Relaxed structures: Pmmn Cu3Al(100) on Pm-3m LaPb3(110)

3 cells of Cu3Al(100) on 2 of LaPb3(110), with [010] along [001]; the film is strained by +3.1% and −3.4% in the plane and +0.0% along its normal. The learned potential PET-MAD placed the film on the substrate, for up to three pairs of terminations. DFT then relaxed up to 6 Å on each side of the interface, with the rest of the substrate held and the rest of the film rigid, and the same atoms of each slab alone.

The interface (18 Al, 54 Cu, 8 La and 24 Pb atoms), relaxed in r2SCAN+rVV10:
104
Lattice="4.921 0 0 0 13.9186 0 0 0 38.4" pbc="T T F"
Pb 2.459 1.65 6.794
Pb 2.462 5.309 6.808
Pb 2.459 8.609 6.794
Pb 2.462 12.268 6.808
Pb 0 0.004 8.231
Pb 0 6.963 8.231
La 4.92 3.485 8.571
La 4.92 10.445 8.571
Pb 2.465 1.726 10.185
Pb 2.463 5.241 10.188
Pb 2.465 8.685 10.185
Pb 2.463 12.2 10.188
La 0 0 11.938
Pb 0 3.48 11.938
La 0 6.959 11.938
Pb 0 10.439 11.938
Pb 2.461 1.74 13.678
Pb 2.461 5.22 13.678
Pb 2.461 8.699 13.678
Pb 2.461 12.179 13.678
Pb 4.92 0.014 15.3
Pb 0.001 6.969 15.325
La 0 3.491 15.409
La 0 10.45 15.402
Pb 2.459 1.816 17.145
Pb 2.46 5.185 17.15
Pb 2.46 8.771 17.143
Pb 2.46 12.145 17.126
La 4.92 0.02 18.576
La 0.001 6.982 18.639
Pb 4.92 3.476 18.847
Pb 0 10.504 18.842
Al 2.449 4.731 20.999
Al 2.449 9.301 21.028
Al 2.454 0.06 21.107
Cu 1.22 2.337 21.109
Cu 3.685 2.339 21.107
Cu 1.22 11.679 21.112
Cu 3.686 11.678 21.11
Cu 4.91 4.765 21.193
Cu 4.91 9.243 21.187
Cu 1.244 7.014 21.281
Cu 3.651 7.015 21.276
Cu 4.915 0.053 21.353
Cu 2.452 3.283 23.158
Al 4.912 3.262 23.238
Cu 1.226 10.235 23.204
Cu 3.67 10.236 23.202
Cu 2.449 12.556 23.222
Cu 1.24 0.977 23.274
Cu 3.664 0.977 23.272
Cu 1.23 5.571 23.269
Cu 3.669 5.572 23.268
Cu 2.447 7.948 23.306
Al 4.907 7.905 23.293
Al 4.91 12.494 23.287
Al 2.451 0.054 25.333
Cu 4.912 0.068 25.327
Cu 1.218 2.381 25.323
Cu 3.683 2.38 25.322
Al 2.45 4.681 25.321
Cu 4.91 4.706 25.336
Cu 1.214 7.006 25.338
Cu 3.684 7.006 25.338
Al 2.45 9.359 25.333
Cu 4.911 9.357 25.325
Cu 1.22 11.648 25.323
Cu 3.681 11.647 25.323
Cu 1.222 0.944 27.409
Cu 3.679 0.942 27.407
Cu 2.45 3.252 27.407
Al 4.911 3.253 27.407
Cu 1.222 5.583 27.409
Cu 3.679 5.581 27.407
Cu 2.45 7.892 27.407
Al 4.911 7.892 27.407
Cu 1.222 10.223 27.409
Cu 3.679 10.221 27.407
Cu 2.45 12.531 27.407
Al 4.911 12.532 27.407
Al 2.443 0.071 29.481
Cu 4.905 0.059 29.469
Cu 1.21 2.386 29.477
Cu 3.682 2.39 29.475
Al 2.443 4.711 29.481
Cu 4.905 4.698 29.469
Cu 1.21 7.025 29.477
Cu 3.682 7.029 29.475
Cu 4.905 9.338 29.469
Al 2.443 9.35 29.481
Cu 1.21 11.665 29.477
Cu 3.682 11.669 29.475
Cu 1.226 0.948 31.541
Cu 3.687 0.949 31.537
Cu 2.454 3.267 31.548
Cu 1.226 5.587 31.541
Cu 3.687 5.588 31.537
Cu 2.454 7.907 31.548
Cu 1.226 10.227 31.541
Cu 3.687 10.228 31.537
Cu 2.454 12.546 31.548
Al 4.915 3.273 31.648
Al 4.915 7.912 31.648
Al 4.915 12.552 31.648

The strained slab of Pmmn Cu3Al(100) alone (18 Al and 54 Cu atoms), relaxed in r2SCAN+rVV10:
72
Lattice="4.921 0 0 0 13.9186 0 0 0 24" pbc="T T F"
Al 2.454 0.045 6.709
Al 2.454 4.684 6.71
Al 2.454 9.324 6.709
Cu 4.914 0.057 6.806
Cu 1.222 2.376 6.824
Cu 3.686 2.376 6.823
Cu 4.914 4.699 6.806
Cu 1.223 7.016 6.823
Cu 3.686 7.015 6.823
Cu 4.914 9.335 6.806
Cu 1.222 11.655 6.823
Cu 3.686 11.655 6.823
Cu 1.229 0.957 8.881
Cu 3.674 0.957 8.88
Cu 2.452 3.286 8.902
Al 4.912 3.273 8.878
Cu 1.229 5.597 8.881
Cu 3.674 5.597 8.881
Cu 2.452 7.927 8.901
Al 4.913 7.912 8.879
Cu 1.229 10.236 8.881
Cu 3.674 10.236 8.881
Cu 2.452 12.566 8.901
Al 4.912 12.552 8.879
Al 2.451 0.071 10.964
Cu 4.911 0.074 10.954
Cu 1.215 2.382 10.958
Cu 3.687 2.382 10.958
Al 2.451 4.71 10.965
Cu 4.912 4.713 10.953
Cu 1.215 7.022 10.958
Cu 3.687 7.022 10.958
Al 2.45 9.35 10.964
Cu 4.911 9.353 10.954
Cu 1.215 11.661 10.958
Cu 3.687 11.661 10.958
Cu 1.222 0.947 13.036
Cu 3.679 0.945 13.035
Cu 2.45 3.255 13.035
Al 4.911 3.256 13.035
Cu 1.222 5.587 13.036
Cu 3.679 5.584 13.035
Cu 2.45 7.895 13.035
Al 4.911 7.896 13.035
Cu 1.222 10.226 13.036
Cu 3.679 10.224 13.035
Cu 2.45 12.534 13.035
Al 4.911 12.535 13.035
Al 2.443 0.075 15.109
Cu 4.905 0.062 15.097
Cu 1.21 2.389 15.104
Cu 3.682 2.393 15.103
Al 2.443 4.714 15.109
Cu 4.905 4.702 15.097
Cu 1.21 7.029 15.104
Cu 3.682 7.033 15.103
Cu 4.905 9.341 15.097
Al 2.443 9.354 15.109
Cu 1.21 11.668 15.104
Cu 3.682 11.672 15.103
Cu 1.226 0.951 17.169
Cu 3.687 0.952 17.165
Cu 2.454 3.271 17.176
Cu 1.226 5.59 17.169
Cu 3.687 5.591 17.165
Cu 2.454 7.91 17.176
Cu 1.226 10.23 17.169
Cu 3.687 10.231 17.165
Cu 2.454 12.55 17.176
Al 4.915 3.276 17.276
Al 4.915 7.915 17.276
Al 4.915 12.555 17.276

The interface (18 Al, 54 Cu, 8 La and 24 Pb atoms), relaxed in r2SCAN+rVV10:
104
Lattice="4.921 0 0 0 13.9186 0 0 0 38.4" pbc="T T F"
Pb 0.01 3.49 6.715
Pb 0.01 10.45 6.715
La 4.917 0.012 7.256
La 4.917 6.972 7.256
Pb 2.457 1.898 8.444
Pb 2.459 5.082 8.45
Pb 2.457 8.858 8.444
Pb 2.459 12.041 8.45
La 4.915 3.482 10.358
La 4.915 10.441 10.358
Pb 0.006 0.003 10.471
Pb 0.006 6.962 10.471
Pb 2.461 1.74 12.052
Pb 2.461 5.22 12.052
Pb 2.461 8.699 12.052
Pb 2.461 12.179 12.052
La 0 0 13.791
Pb 0 3.48 13.791
La 0 6.959 13.791
Pb 0 10.439 13.791
Pb 2.46 12.151 15.449
Pb 2.46 1.757 15.451
Pb 2.46 5.201 15.467
Pb 2.46 8.691 15.467
La 0 3.475 17.207
La 0 10.407 17.189
Pb 4.919 6.94 17.367
Pb 4.919 13.903 17.399
Pb 2.459 1.543 18.903
Pb 2.457 5.336 18.93
Pb 2.458 8.571 18.917
Pb 2.459 12.292 18.895
Al 4.905 2.304 21.168
Al 4.904 11.575 21.181
Cu 1.222 13.886 21.215
Cu 3.669 13.886 21.215
Cu 1.202 4.607 21.276
Cu 3.69 4.606 21.28
Cu 2.444 6.938 21.257
Al 4.905 6.919 21.276
Cu 1.201 9.253 21.277
Cu 3.69 9.253 21.281
Cu 2.443 2.326 21.392
Cu 2.442 11.524 21.405
Cu 4.905 0.876 23.288
Cu 4.906 10.162 23.325
Al 2.445 0.836 23.369
Cu 1.204 3.196 23.352
Cu 3.684 3.195 23.353
Al 2.445 5.506 23.351
Cu 4.906 5.493 23.375
Cu 1.212 7.818 23.355
Cu 3.677 7.817 23.356
Al 2.445 10.111 23.393
Cu 1.201 12.481 23.355
Cu 3.686 12.48 23.355
Cu 2.444 2.301 25.433
Al 4.905 2.287 25.417
Cu 1.221 4.6 25.432
Cu 3.668 4.6 25.433
Cu 2.444 6.943 25.441
Al 4.904 6.931 25.432
Cu 1.216 9.247 25.429
Cu 3.672 9.247 25.429
Cu 2.444 11.589 25.437
Al 4.904 11.566 25.427
Cu 1.214 13.89 25.422
Cu 3.675 13.89 25.423
Al 2.444 0.847 27.509
Cu 4.905 0.846 27.509
Cu 1.212 3.175 27.509
Cu 3.676 3.178 27.51
Al 2.444 5.487 27.509
Cu 4.905 5.486 27.509
Cu 1.212 7.815 27.509
Cu 3.676 7.817 27.51
Al 2.444 10.126 27.509
Cu 4.905 10.125 27.509
Cu 1.212 12.454 27.509
Cu 3.676 12.457 27.51
Cu 2.439 2.293 29.57
Al 4.898 2.305 29.583
Cu 1.216 4.624 29.577
Cu 3.665 4.619 29.578
Cu 2.439 6.932 29.57
Al 4.898 6.945 29.583
Cu 1.216 9.263 29.577
Cu 3.665 9.259 29.578
Cu 2.439 11.572 29.57
Al 4.898 11.584 29.583
Cu 1.216 13.903 29.577
Cu 3.665 13.899 29.578
Cu 4.909 0.861 31.65
Cu 1.22 3.182 31.639
Cu 3.681 3.181 31.643
Cu 4.909 5.501 31.65
Cu 1.22 7.822 31.639
Cu 3.681 7.821 31.643
Cu 4.909 10.14 31.65
Cu 1.22 12.461 31.639
Cu 3.681 12.46 31.643
Al 2.448 0.867 31.749
Al 2.448 5.506 31.749
Al 2.448 10.146 31.749

The interface (18 Al, 54 Cu, 8 La and 24 Pb atoms), relaxed in r2SCAN+rVV10:
104
Lattice="4.921 0 0 0 13.9186 0 0 0 40.32" pbc="T T F"
Pb 2.451 1.826 7.403
Pb 2.451 8.785 7.403
Pb 4.913 0.043 8.452
Pb 4.913 7.003 8.452
La 4.917 3.52 9.048
La 4.917 10.479 9.048
Pb 2.464 1.577 10.542
Pb 2.464 8.536 10.542
Pb 2.458 5.215 10.615
Pb 2.458 12.175 10.615
La 4.918 0.023 12.335
La 4.918 6.982 12.335
Pb 0 3.503 12.375
Pb 0 10.462 12.375
Pb 2.461 1.74 14.047
Pb 2.461 5.22 14.047
Pb 2.461 8.699 14.047
Pb 2.461 12.179 14.047
Pb 0.013 0.067 15.798
La 0.001 3.499 15.769
Pb 4.909 7.031 15.762
La 0 10.456 15.759
Pb 2.471 5.253 17.318
Pb 2.454 12.241 17.302
Pb 2.459 1.768 17.623
Pb 2.456 8.741 17.617
La 0.043 6.814 19.156
La 4.872 13.83 19.265
Pb 0.154 3.151 19.806
Pb 4.731 9.989 19.956
Pb 2.356 11.908 20.34
Pb 2.583 4.956 20.412
Al 0.588 1.609 22.428
Cu 4.471 8.63 22.429
Cu 3.074 1.675 22.451
Cu 4.234 4.025 22.494
Al 0.732 6.336 22.549
Cu 3.216 6.462 22.497
Cu 1.994 8.658 22.499
Cu 4.325 13.261 22.49
Cu 1.87 13.368 22.512
Cu 1.753 3.86 22.625
Cu 3.258 10.885 22.593
Al 0.768 10.977 22.606
Cu 4.371 2.581 24.545
Cu 0.696 0.247 24.613
Al 3.165 0.26 24.579
Cu 1.901 2.53 24.617
Cu 0.6 4.89 24.609
Al 3.066 4.909 24.575
Cu 1.912 7.217 24.597
Cu 4.382 7.236 24.599
Cu 0.71 9.508 24.611
Al 3.172 9.508 24.614
Cu 1.98 11.878 24.596
Cu 4.441 11.864 24.617
Al 0.664 1.689 26.674
Cu 3.13 1.684 26.666
Cu 1.888 4 26.664
Cu 4.338 3.982 26.662
Al 0.7 6.321 26.676
Cu 3.164 6.325 26.668
Cu 1.941 8.623 26.675
Cu 4.389 8.635 26.684
Al 0.715 10.957 26.676
Cu 3.172 10.973 26.676
Cu 1.917 13.274 26.675
Cu 4.368 13.277 26.675
Cu 0.689 0.235 28.752
Al 3.149 0.236 28.752
Cu 1.918 2.564 28.752
Cu 4.381 2.566 28.754
Cu 0.689 4.874 28.752
Al 3.149 4.875 28.752
Cu 1.918 7.204 28.752
Cu 4.381 7.206 28.754
Cu 0.689 9.514 28.752
Al 3.149 9.515 28.752
Cu 1.918 11.843 28.752
Cu 4.381 11.845 28.754
Al 0.682 1.694 30.826
Cu 3.144 1.681 30.814
Cu 1.921 4.012 30.82
Cu 4.37 4.008 30.822
Al 0.682 6.333 30.826
Cu 3.144 6.321 30.814
Cu 4.37 8.648 30.822
Cu 1.921 8.652 30.82
Al 0.682 10.973 30.826
Cu 3.144 10.96 30.814
Cu 1.921 13.291 30.82
Cu 4.37 13.287 30.822
Cu 0.693 0.25 32.894
Cu 1.925 2.571 32.883
Cu 4.386 2.57 32.886
Cu 0.693 4.89 32.894
Cu 1.925 7.21 32.883
Cu 4.386 7.21 32.886
Cu 0.693 9.529 32.894
Cu 4.386 11.849 32.886
Cu 1.925 11.85 32.883
Al 3.154 0.256 32.993
Al 3.154 4.895 32.993
Al 3.154 9.535 32.993
